Relaxed structures from a DFT study of these cases:
- an O vacancy near the interface of amorphous Al2O3 on amorphous In3GaZn2O8
- an O vacancy with added H near the interface of amorphous Al2O3 on amorphous In3GaZn2O8

They can include metastable forms and reference structures, such as a clean host or a free molecule. Learned potentials proposed many of the starting structures, and made any amorphous part.

A periodic cell (Al52Ga10HIn30O157Zn20, charge +3), relaxed in r2SCAN:
270
Lattice="11 0 0 0 11 0 0 0 26.1985" pbc="T T T"
O 7.556 9.442 0.216
O 0.358 10.029 0.195
In 8.227 3.495 0.422
O 5.506 7.103 0.525
In 2.583 3.701 0.622
Zn 3.643 0.3 0.748
Zn 6.97 0.221 0.773
Ga 5.734 5.234 1.019
O 9.232 5.165 0.969
O 6.006 3.161 1.117
In 3.462 7.408 1.108
In 9.408 9.074 1.081
O 1.322 7.697 1.164
O 3.867 5.169 1.408
In 0.112 5.977 1.424
Zn 0.074 2.385 1.619
O 9.206 2.206 1.689
O 3.291 9.638 1.714
O 3.313 1.997 1.877
Zn 1.357 9.688 1.956
O 1.053 3.951 2.259
O 5.879 0.09 2.384
O 9.462 7.455 2.397
O 0.887 0.76 2.562
O 8.875 10.497 2.561
O 6.542 5.62 2.712
Zn 8.476 5.699 2.692
In 5.353 2.092 2.772
O 3.979 7.223 3.156
Zn 4.139 5.147 3.411
Ga 10.343 0.071 3.51
Ga 2.37 1.513 3.454
Zn 8.899 2.7 3.519
In 4.312 9.438 3.537
O 0.585 6.479 3.616
O 0.25 9.409 3.615
O 7.182 1.945 3.919
O 9.457 4.483 3.996
Ga 10.211 7.708 4.106
In 7.292 10.687 4.128
O 3.617 0.369 4.243
O 4.724 3.484 4.2
O 6.17 8.92 4.215
In 0.663 4.404 4.316
Zn 2.334 7.089 4.26
In 6.426 6.868 4.534
O 10.057 1.482 4.612
O 2.671 5.261 4.824
O 1.799 2.546 4.876
O 8.551 7.108 5
O 2.958 8.699 5.175
Zn 1.193 9.469 5.346
In 6.355 2.857 5.616
O 8.863 10.153 5.569
O 6.87 4.966 5.666
O 10.857 8.083 5.894
Zn 4.371 0.491 6.012
O 6.419 0.513 6.007
In 8.973 4.997 6.04
In 3.185 3.837 6.155
O 5.184 6.891 6.239
O 0.11 4.811 6.317
In 9.152 1.027 6.48
Zn 1.192 1.563 6.5
O 4.562 2.349 6.632
O 8.163 2.958 6.781
In 8.882 8.398 6.813
O 1.222 10.635 6.828
Zn 0.405 6.548 7.041
In 3.886 8.209 7.047
Zn 5.888 5.447 7.297
O 10.639 1.902 7.54
O 4.36 10.259 7.555
O 2.148 2.829 7.732
O 9.369 6.435 7.654
O 1.782 7.756 7.85
O 7.184 8.77 7.969
In 6.466 10.791 8.022
O 4.211 4.689 8.089
Ga 0.89 9.459 8.17
O 8.383 0.571 8.448
In 4.038 2.55 8.705
O 10.156 9.175 8.818
In 7.841 2.792 8.872
O 5.992 1.736 8.992
In 0.411 3.022 9.04
O 6.848 4.886 8.968
O 4.38 7.941 9.154
Zn 8.683 5.633 9.261
In 3.892 10.061 9.686
O 9.52 3.905 9.757
Zn 2.287 7.537 9.784
In 6.556 8.078 9.807
O 1.784 9.685 9.78
O 3.327 1.056 9.971
In 4.852 5.28 10.024
In 9.336 0.139 10.231
O 5.988 10.083 10.238
O 10.929 1.403 10.437
O 1.782 3.738 10.436
Ga 10.131 8.087 10.36
O 8.498 7.185 10.489
Zn 1.577 0.486 10.641
O 0.545 6.981 10.642
O 4.63 3.332 10.781
O 8.037 1.789 10.924
Zn 6.04 1.881 10.986
O 3.207 6.322 11.033
O 5.994 6.584 11.26
Ga 3.009 2.856 11.597
O 9.821 9.515 11.588
In 1.432 5.363 11.738
In 9.337 3.121 11.872
O 3.552 9.431 11.895
Zn 7.816 6.384 12.242
Zn 5.359 10.361 12.178
O 2.236 1.339 12.335
In 4.424 7.467 12.369
O 10.76 4.468 12.625
O 5.485 1.149 12.664
O 7.862 4.505 12.734
O 2.812 4.163 12.921
O 6.005 8.77 12.937
O 10.13 1.569 13.23
Ga 9.797 8.906 13.354
Ga 0.939 1.482 13.569
O 8.481 7.612 13.636
In 2.341 9.379 13.595
O 0.475 8.29 13.865
O 3.269 7.471 14.035
Ga 6.133 1.599 14.29
Al 7.316 4.045 14.34
Al 0.014 4.295 14.332
O 7.828 2.343 14.535
O 5.595 3.412 14.518
Zn 3.807 4.096 14.486
O 1.222 10.928 14.521
In 6.993 8.87 14.655
O 0.92 2.861 14.795
O 1.011 5.634 14.825
O 9.207 10.005 14.771
In 9.395 1.164 15.178
O 6.256 0.058 15.305
O 9.56 4.473 15.336
Al 0.554 7.286 15.317
O 7.206 5.533 15.405
O 3.033 9.408 15.65
O 3.95 5.755 15.944
Al 3.584 7.677 15.853
O 5.534 7.711 15.914
Al 8.877 6.008 15.999
O 9.905 7.488 16.052
Al 1.785 10.515 16.206
O 2.852 3.619 16.274
Al 2.018 5.327 16.358
Al 5.709 5.924 16.35
O 1.856 7.137 16.531
Al 9.474 9.336 16.47
Al 1.252 2.631 16.585
O 7.675 8.968 16.71
O 2.123 1.112 16.847
O 10.463 2.094 16.791
O 0.202 9.801 16.888
O 8.493 0.245 17.003
Al 6.712 10.804 16.991
O 0.617 4.366 17.141
Al 9.823 3.754 17.221
O 5.633 4.384 17.375
H 4.883 2.082 17.635
O 8.094 3.041 17.561
Al 3.945 4.051 17.596
O 8.927 5.317 17.638
Al 6.267 8.213 17.591
O 5.396 9.831 17.633
O 6.682 6.477 17.894
O 3.942 7.714 17.934
Al 7.288 4.559 18.057
O 2.494 10.161 18.16
Al 8.22 1.473 18.266
O 4.308 2.417 18.343
O 2.7 5.169 18.334
O 6.51 0.979 18.494
Al 3.978 9.365 18.493
Al 0.761 9.607 18.618
Al 2.352 0.972 18.677
O 1.471 2.565 18.737
Al 2.654 6.916 18.873
O 10.207 3.524 19.126
Al 1.073 4.348 19.055
O 1.312 8.023 19.171
O 10.095 9.139 19.234
O 6.779 8.471 19.303
O 0.123 5.795 19.442
O 0.77 0.241 19.491
Al 10.879 1.902 19.538
O 9.292 1.003 19.561
Al 7.228 6.766 19.709
Al 5.249 1.563 19.789
O 7.502 4.767 19.819
Al 9.46 5.066 19.888
Al 10.655 7.47 19.915
O 8.944 6.824 20.039
O 3.546 0.82 20.054
O 4.468 9.245 20.242
Al 9.418 10.368 20.289
O 3.366 6.71 20.499
Al 6.313 9.673 20.504
O 1.84 4.251 20.827
O 5.89 6.35 20.832
O 5.985 2.801 20.888
O 5.729 0.335 21.076
O 7.94 10.06 21.078
O 0.455 1.907 21.242
Al 6.131 4.606 21.302
Al 4.732 7.638 21.387
Al 3.767 10.528 21.363
Al 0.873 0.203 21.534
O 2.071 9.919 21.485
O 9.85 4.644 21.576
Al 2.897 5.445 21.614
O 0.111 7.48 21.63
O 10.359 10.392 21.755
O 6.125 8.69 22.043
Al 1.359 3.098 22.081
O 4.341 4.517 22.129
Al 6.573 1.625 22.265
Al 1.663 8.148 22.396
Al 0.066 5.766 22.501
O 3.517 8.24 22.597
O 8.213 2.274 22.673
Al 7.539 9.506 22.722
O 7.18 4.833 22.788
O 1.83 6.262 22.751
O 2.765 2.37 22.92
Al 8.841 4.124 22.957
O 4.037 10.96 23.13
O 0.619 4.032 23.318
O 1.008 0.43 23.403
O 6.944 0.042 23.453
Al 4.144 3.352 23.457
O 8.959 8.858 23.517
Al 10.402 9.96 23.462
O 5.596 2.357 23.602
O 9.748 5.851 23.725
Al 2.666 0.821 23.817
O 4.99 6.438 23.879
O 0.74 8.815 23.858
Al 6.51 5.735 24.189
Al 4.094 7.862 24.213
Al 8.651 1.598 24.278
Al 5.385 10.779 24.307
Al 9.2 7.322 24.453
O 9.842 0.313 24.569
O 9.368 3.344 24.595
O 7.494 7.085 24.827
O 5.329 9.077 24.793
Al 0.099 3.806 24.97
O 3.996 3.344 25.235
O 2.775 7.961 25.342
Al 0.567 0.557 25.359
O 2.393 0.51 25.485
Al 5.692 2.57 25.535
O 6.537 4.562 25.514
O 7.469 1.768 25.602
Al 0.998 8.368 25.631
O 5.185 0.75 25.773
O 0.518 2.286 25.849
O 10.249 7.726 25.792
Al 6.504 8.196 25.815
O 1.027 4.927 25.955

A periodic cell (Al52Ga10HIn30O157Zn20, charge +3), relaxed in r2SCAN:
270
Lattice="11 0 0 0 11 0 0 0 26.1985" pbc="T T T"
O 7.548 9.49 0.245
O 0.343 10.072 0.191
In 8.219 3.521 0.428
O 5.413 7.142 0.355
In 2.564 3.723 0.648
Zn 3.637 0.328 0.734
Zn 6.953 0.265 0.771
O 9.196 5.199 0.961
Ga 5.707 5.299 0.978
O 6.053 3.224 1.105
In 3.415 7.442 1.098
O 1.29 7.733 1.14
In 9.396 9.097 1.103
O 3.856 5.205 1.406
In 0.083 6.01 1.421
Zn 0.066 2.372 1.621
O 9.197 2.212 1.675
O 3.288 9.665 1.701
O 3.329 2.016 1.885
Zn 1.353 9.729 1.947
O 1.04 3.947 2.248
O 5.881 0.124 2.388
O 9.47 7.464 2.403
O 0.896 0.769 2.57
O 8.889 10.509 2.585
O 6.521 5.719 2.658
Zn 8.462 5.712 2.704
In 5.379 2.132 2.756
O 3.962 7.259 3.129
Zn 4.169 5.183 3.412
Ga 10.358 0.065 3.543
Ga 2.388 1.518 3.461
Zn 8.914 2.7 3.516
In 4.309 9.447 3.533
O 0.602 6.483 3.594
O 0.275 9.413 3.622
O 7.194 1.954 3.919
O 9.462 4.492 3.977
Ga 10.233 7.711 4.109
In 7.3 10.698 4.135
O 4.757 3.512 4.185
O 6.177 8.931 4.193
O 3.602 0.353 4.261
In 0.685 4.41 4.298
Zn 2.34 7.097 4.268
O 10.073 1.495 4.614
In 6.463 6.892 4.55
O 2.696 5.268 4.817
O 1.819 2.558 4.877
O 8.577 7.118 5.003
O 2.974 8.697 5.189
Zn 1.217 9.479 5.361
In 6.362 2.855 5.617
O 6.903 4.968 5.642
O 8.892 10.155 5.567
O 10.89 8.075 5.889
Zn 4.388 0.472 6.019
O 6.431 0.499 6.009
In 9.002 4.972 6.038
In 3.189 3.85 6.171
O 5.199 6.871 6.229
O 0.141 4.819 6.282
In 9.185 1.022 6.49
Zn 1.2 1.582 6.505
O 4.565 2.34 6.612
O 8.158 2.943 6.778
In 8.929 8.392 6.827
O 1.18 10.649 6.846
Zn 0.432 6.537 7.038
In 3.908 8.184 7.056
Zn 5.923 5.429 7.284
O 10.633 2.031 7.48
O 9.399 6.403 7.649
O 4.386 10.231 7.557
O 2.175 2.814 7.752
O 1.814 7.732 7.845
O 7.21 8.739 7.957
In 6.504 10.763 8.021
O 4.236 4.669 8.067
Ga 0.92 9.438 8.178
O 8.432 0.539 8.457
In 4.069 2.513 8.697
O 10.184 9.101 8.784
In 7.881 2.757 8.873
O 6.872 4.848 8.947
O 6.028 1.708 8.98
In 0.443 2.978 9.077
Zn 8.707 5.585 9.246
O 4.417 7.896 9.16
In 3.934 10.017 9.694
O 9.54 3.867 9.791
Zn 2.288 7.49 9.79
In 6.593 8.044 9.805
O 1.825 9.624 9.784
O 3.377 1.013 9.968
In 4.863 5.255 10.002
O 6.036 10.053 10.223
In 9.348 0.099 10.275
O 10.998 1.286 10.338
Ga 10.15 8.015 10.323
O 1.8 3.691 10.486
O 8.51 7.127 10.476
O 0.557 6.906 10.636
Zn 1.642 0.43 10.659
O 4.658 3.306 10.764
O 8.068 1.753 10.934
Zn 6.064 1.843 10.976
O 3.217 6.276 11.039
O 6.007 6.533 11.237
Ga 3.063 2.824 11.619
O 9.83 9.424 11.559
In 1.465 5.318 11.796
In 9.32 3.122 11.905
O 3.59 9.428 11.896
Zn 7.801 6.309 12.222
Zn 5.413 10.323 12.185
O 2.307 1.292 12.35
In 4.444 7.45 12.34
O 5.512 1.115 12.651
O 10.777 4.434 12.668
O 7.85 4.455 12.769
O 6.08 8.702 12.862
O 2.841 4.078 12.983
O 10.227 1.502 13.096
Ga 9.83 8.748 13.304
Ga 1.018 1.488 13.577
O 8.509 7.46 13.646
In 2.348 9.38 13.595
O 0.522 8.206 13.838
O 3.282 7.492 13.989
Ga 6.202 1.528 14.276
Al 7.352 3.987 14.4
Al 0.017 4.292 14.382
O 7.915 2.278 14.465
O 1.214 10.919 14.536
O 5.645 3.312 14.569
Zn 3.854 4.025 14.564
In 7.021 8.755 14.616
O 9.258 9.877 14.656
O 1.076 5.577 14.849
O 0.812 2.793 14.873
In 9.489 1.041 14.99
O 6.415 10.935 15.191
O 9.542 4.503 15.346
Al 0.598 7.23 15.323
O 7.157 5.463 15.467
O 3.058 9.412 15.654
O 3.929 5.728 15.845
Al 3.593 7.657 15.794
O 5.523 7.65 15.891
Al 8.831 6.032 16.007
O 9.94 7.457 16.038
Al 1.802 10.507 16.232
O 2.856 3.55 16.37
Al 2.12 5.303 16.415
Al 5.63 5.827 16.404
Al 9.536 9.314 16.408
O 1.915 7.129 16.507
Al 1.194 2.623 16.669
O 7.693 8.876 16.689
O 8.732 0.065 16.772
O 2.025 1.101 16.899
O 10.322 2.079 16.883
O 0.274 9.728 16.902
Al 6.877 10.651 16.874
O 0.602 4.374 17.146
Al 9.79 3.835 17.215
O 8.088 3.064 17.439
O 5.521 4.286 17.483
Al 6.193 8.165 17.57
O 5.446 9.852 17.556
O 8.872 5.354 17.659
Al 3.906 3.707 17.8
Al 8.666 1.471 17.884
O 6.597 6.416 17.917
O 4.023 7.722 17.972
Al 7.231 4.483 18.069
O 6.957 0.86 18.195
O 2.556 10.224 18.228
O 2.724 5.152 18.379
Al 4.04 9.409 18.454
O 4 2.197 18.727
Al 0.832 9.59 18.658
Al 2.396 1.047 18.751
O 1.398 2.603 18.75
Al 2.789 6.91 18.975
H 6.578 0.848 19.085
O 10.142 3.544 19.123
Al 1.059 4.391 19.056
O 1.374 7.968 19.179
O 6.696 8.464 19.278
O 10.156 9.132 19.26
O 9.338 0.988 19.435
O 0.776 0.267 19.496
O 0.08 5.791 19.458
Al 10.857 1.942 19.563
Al 7.196 6.79 19.671
O 7.47 4.699 19.838
Al 9.412 5.068 19.884
Al 10.638 7.462 19.897
O 8.901 6.827 20.003
O 4.425 9.443 20.192
Al 9.405 10.392 20.231
Al 4.632 1.73 20.309
Al 6.222 9.713 20.454
O 3.13 0.789 20.626
O 3.464 6.726 20.632
O 5.895 0.542 20.79
O 1.837 4.278 20.857
O 5.972 6.362 20.895
O 5.745 2.923 21.05
O 7.91 10.032 20.976
O 0.393 1.958 21.262
Al 6.174 4.646 21.312
Al 0.887 0.235 21.424
O 1.769 9.69 21.427
Al 3.475 10.129 21.546
O 9.807 4.676 21.586
O 10.998 7.445 21.637
Al 2.859 5.467 21.679
O 10.287 10.536 21.727
Al 4.863 7.457 21.76
O 6.079 8.799 22.041
Al 1.319 3.123 22.097
Al 6.593 1.683 22.216
O 4.292 4.628 22.305
Al 1.515 8.139 22.389
Al 0.007 5.787 22.499
O 3.478 8.469 22.578
Al 7.552 9.576 22.639
O 8.19 2.374 22.664
O 7.153 4.888 22.823
O 1.79 6.337 22.775
O 2.722 2.447 22.984
Al 8.819 4.207 22.989
O 4.013 10.977 23.111
O 1.039 0.404 23.336
O 0.59 4.095 23.322
O 6.941 0.118 23.352
Al 10.404 10.057 23.407
Al 4.125 3.369 23.51
O 5.045 6.772 23.549
O 8.942 8.948 23.498
O 5.546 2.3 23.624
O 9.694 5.9 23.734
Al 2.655 0.866 23.791
O 0.656 8.828 23.862
Al 6.446 5.857 24.142
Al 4.062 8.097 24.221
Al 8.659 1.672 24.253
Al 5.396 10.934 24.262
Al 9.172 7.405 24.424
O 9.863 0.4 24.541
O 9.361 3.399 24.609
O 7.452 7.179 24.79
O 5.324 9.232 24.806
Al 0.096 3.849 24.98
O 3.988 3.373 25.279
O 2.741 8.029 25.322
Al 0.565 0.592 25.356
O 2.387 0.542 25.463
Al 5.686 2.615 25.545
O 6.41 4.667 25.452
O 7.463 1.823 25.57
Al 0.944 8.412 25.623
O 5.193 0.806 25.798
O 0.529 2.324 25.844
O 10.197 7.765 25.799
Al 6.484 8.295 25.794
O 1.018 4.971 25.966

A periodic cell (Al52Ga10HIn30O157Zn20, charge +1), relaxed in r2SCAN:
270
Lattice="11 0 0 0 11 0 0 0 26.1985" pbc="T T T"
O 7.57 9.429 0.227
O 0.374 10.02 0.203
In 8.265 3.474 0.403
In 2.597 3.69 0.62
O 5.562 7.113 0.607
Zn 3.651 0.283 0.74
Zn 6.966 0.2 0.772
O 9.249 5.143 0.999
Ga 5.761 5.222 1.036
O 6.01 3.135 1.133
In 3.494 7.398 1.109
In 9.424 9.067 1.078
O 1.346 7.682 1.169
O 3.887 5.159 1.409
In 0.125 5.969 1.419
Zn 0.095 2.372 1.616
O 9.228 2.193 1.695
O 3.309 9.63 1.727
O 3.328 1.979 1.883
Zn 1.374 9.674 1.953
O 1.075 3.935 2.264
O 5.897 0.068 2.402
O 9.478 7.446 2.399
O 0.902 0.745 2.567
O 8.891 10.481 2.569
Zn 8.484 5.694 2.706
In 5.365 2.07 2.783
O 6.55 5.583 2.75
O 3.988 7.208 3.163
Zn 4.165 5.136 3.412
Ga 10.359 0.055 3.515
Ga 2.388 1.493 3.455
Zn 8.914 2.688 3.518
In 4.33 9.424 3.548
O 0.604 6.459 3.616
O 0.268 9.394 3.611
O 7.2 1.931 3.928
O 9.475 4.467 4.006
Ga 10.227 7.689 4.109
In 7.307 10.665 4.136
O 4.739 3.469 4.209
O 6.188 8.896 4.219
O 3.636 0.359 4.26
In 0.683 4.387 4.32
Zn 2.353 7.072 4.273
O 10.074 1.47 4.614
In 6.437 6.852 4.567
O 2.691 5.242 4.824
O 1.816 2.527 4.872
O 8.566 7.091 4.999
O 2.99 8.683 5.181
Zn 1.215 9.441 5.334
In 6.375 2.841 5.621
O 8.891 10.132 5.563
O 6.878 4.954 5.692
O 10.889 8.054 5.881
Zn 4.37 0.476 6.045
O 6.417 0.476 6.001
In 8.991 4.988 6.039
In 3.208 3.819 6.154
O 0.139 4.784 6.327
O 5.167 6.879 6.256
In 9.167 1.009 6.479
Zn 1.233 1.516 6.492
O 4.592 2.344 6.645
O 8.19 2.935 6.78
In 8.92 8.395 6.839
O 1.326 10.597 6.814
Zn 0.446 6.531 7.058
In 3.889 8.225 7.086
Zn 5.872 5.439 7.317
O 10.689 1.783 7.566
O 9.404 6.419 7.618
O 4.35 10.279 7.621
O 2.168 2.804 7.7
O 1.825 7.726 7.871
O 7.164 8.714 7.944
In 6.46 10.738 8.024
O 4.22 4.668 8.129
Ga 0.966 9.431 8.163
O 8.37 0.531 8.409
In 4.039 2.531 8.724
O 10.208 9.145 8.726
In 7.796 2.785 8.869
O 6.868 4.841 8.945
O 5.97 1.666 9.001
In 0.418 3.026 8.996
Zn 8.697 5.625 9.212
O 4.355 7.966 9.174
O 9.539 3.91 9.676
In 6.504 8.042 9.803
O 1.802 9.691 9.793
In 3.93 10.109 9.835
Zn 2.426 7.561 9.892
O 3.249 1.105 10.023
In 4.876 5.203 10.084
In 9.31 0.164 10.198
Ga 10.214 8.103 10.306
O 6.065 10.046 10.281
O 1.807 3.757 10.354
O 8.561 7.23 10.351
O 10.874 1.466 10.467
O 0.625 6.985 10.602
Zn 1.486 0.44 10.661
O 8.042 1.818 10.849
O 4.652 3.245 10.818
Zn 6.033 1.707 11.014
O 3.314 6.29 11.168
O 6.074 6.519 11.223
Ga 2.941 2.776 11.548
O 9.925 9.581 11.489
In 1.473 5.344 11.726
In 9.385 3.119 11.784
O 3.663 9.521 11.899
Zn 7.972 6.383 12.045
O 2.051 1.322 12.327
Zn 5.52 10.072 12.348
O 10.791 4.437 12.584
O 7.962 4.544 12.588
O 5.823 0.881 12.7
In 4.624 6.807 12.835
O 2.796 4.099 12.862
O 5.966 8.449 13.184
O 9.939 1.626 13.32
Ga 9.925 9.024 13.281
O 8.733 7.604 13.352
Ga 0.78 1.387 13.616
In 2.497 9.394 13.559
O 0.596 8.312 13.69
Al 7.187 4.404 14.14
O 5.501 5.165 14.112
Ga 5.471 1.912 14.197
O 3.228 7.506 14.157
Al 0.046 4.257 14.298
Zn 3.759 3.548 14.4
O 1.249 10.852 14.494
O 7.235 2.668 14.598
O 0.931 2.816 14.745
O 1.101 5.566 14.74
In 7.255 8.214 14.7
O 9.283 10.005 14.744
Al 0.727 7.243 15.083
In 8.951 1.402 15.152
O 9.637 4.423 15.354
O 7.455 5.813 15.382
O 5.395 0.426 15.526
H 4.591 10.857 15.491
O 3.163 9.524 15.71
O 10.095 7.414 15.847
Al 5.575 5.79 15.873
O 5.564 7.636 15.984
Al 3.561 7.703 16.006
O 3.815 5.845 16.103
Al 9.088 5.97 16.064
O 2.832 3.63 16.235
Al 1.79 10.549 16.201
Al 2.058 5.342 16.347
Al 9.653 9.148 16.308
Al 1.2 2.627 16.529
O 1.783 7.188 16.488
O 10.36 2.066 16.707
O 7.943 8.679 16.656
O 7.941 0.497 16.779
O 2.168 1.165 16.75
O 0.244 9.808 16.904
Al 6.226 0.207 17.061
O 0.612 4.333 17.128
O 5.679 4.414 17.119
Al 9.812 3.719 17.259
Al 3.995 4.021 17.534
O 8.06 3.138 17.597
Al 6.454 8.175 17.579
O 5.448 9.778 17.633
O 9.015 5.342 17.696
O 3.822 7.782 17.939
Al 7.248 4.708 18.025
O 6.739 6.472 18.075
Al 8.047 1.546 18.241
O 2.669 5.157 18.334
O 2.521 10.338 18.252
Al 2.68 1.268 18.539
O 4.098 2.53 18.491
Al 3.966 9.398 18.498
O 6.338 1.117 18.61
Al 0.77 9.633 18.648
O 1.373 2.479 18.712
Al 2.626 6.895 18.884
Al 1.082 4.319 19.034
O 10.21 3.506 19.143
O 1.335 8.053 19.206
O 10.073 9.062 19.203
O 6.826 8.537 19.328
O 9.196 1.001 19.427
Al 10.838 1.847 19.53
O 0.15 5.786 19.462
O 0.5 0.108 19.643
Al 5.11 1.742 19.824
O 7.495 4.753 19.848
Al 7.259 6.824 19.771
Al 9.456 5.051 19.879
Al 10.662 7.464 19.924
O 8.966 6.802 20.125
O 3.477 0.897 20.167
O 4.482 9.299 20.242
Al 9.51 10.393 20.221
O 3.401 6.713 20.487
Al 6.344 9.774 20.487
O 1.874 4.224 20.819
O 5.934 6.408 20.922
O 5.956 2.867 20.952
O 7.984 10.155 21.045
O 5.698 0.404 21.107
O 0.432 1.895 21.253
Al 6.178 4.651 21.309
Al 4.752 7.704 21.338
Al 3.778 10.581 21.37
Al 0.847 0.171 21.505
O 2.093 9.913 21.546
O 9.865 4.628 21.582
Al 2.921 5.442 21.597
O 0.129 7.481 21.643
O 10.329 10.371 21.799
O 6.149 8.774 22.036
Al 1.375 3.074 22.062
Al 6.559 1.659 22.245
O 4.355 4.556 22.18
Al 1.686 8.144 22.392
Al 0.082 5.757 22.485
O 3.556 8.192 22.606
O 8.212 2.275 22.667
O 1.847 6.249 22.738
Al 7.603 9.552 22.671
O 7.208 4.834 22.822
O 2.78 2.357 22.935
Al 8.858 4.093 22.951
O 4.053 10.942 23.161
O 0.646 4.011 23.312
O 0.999 0.418 23.431
O 7.005 0.061 23.486
Al 4.153 3.355 23.467
O 8.965 8.845 23.529
Al 10.419 9.944 23.481
O 5.607 2.354 23.63
O 9.793 5.837 23.744
Al 2.668 0.8 23.816
O 0.758 8.794 23.875
O 5.001 6.396 24.06
Al 6.543 5.713 24.227
Al 4.118 7.846 24.224
Al 8.61 1.534 24.256
Al 5.421 10.761 24.302
Al 9.226 7.31 24.449
O 9.836 0.29 24.597
O 9.377 3.315 24.593
O 5.352 9.063 24.809
O 7.533 7.057 24.863
Al 0.11 3.794 24.953
Al 0.571 0.554 25.349
O 4.01 3.332 25.254
O 2.8 7.971 25.358
O 2.4 0.508 25.494
O 7.476 1.752 25.619
Al 5.701 2.549 25.55
O 6.581 4.544 25.556
Al 1.019 8.358 25.636
O 5.205 0.722 25.784
O 10.268 7.711 25.804
Al 6.526 8.174 25.82
O 0.531 2.28 25.854
O 1.034 4.911 25.958
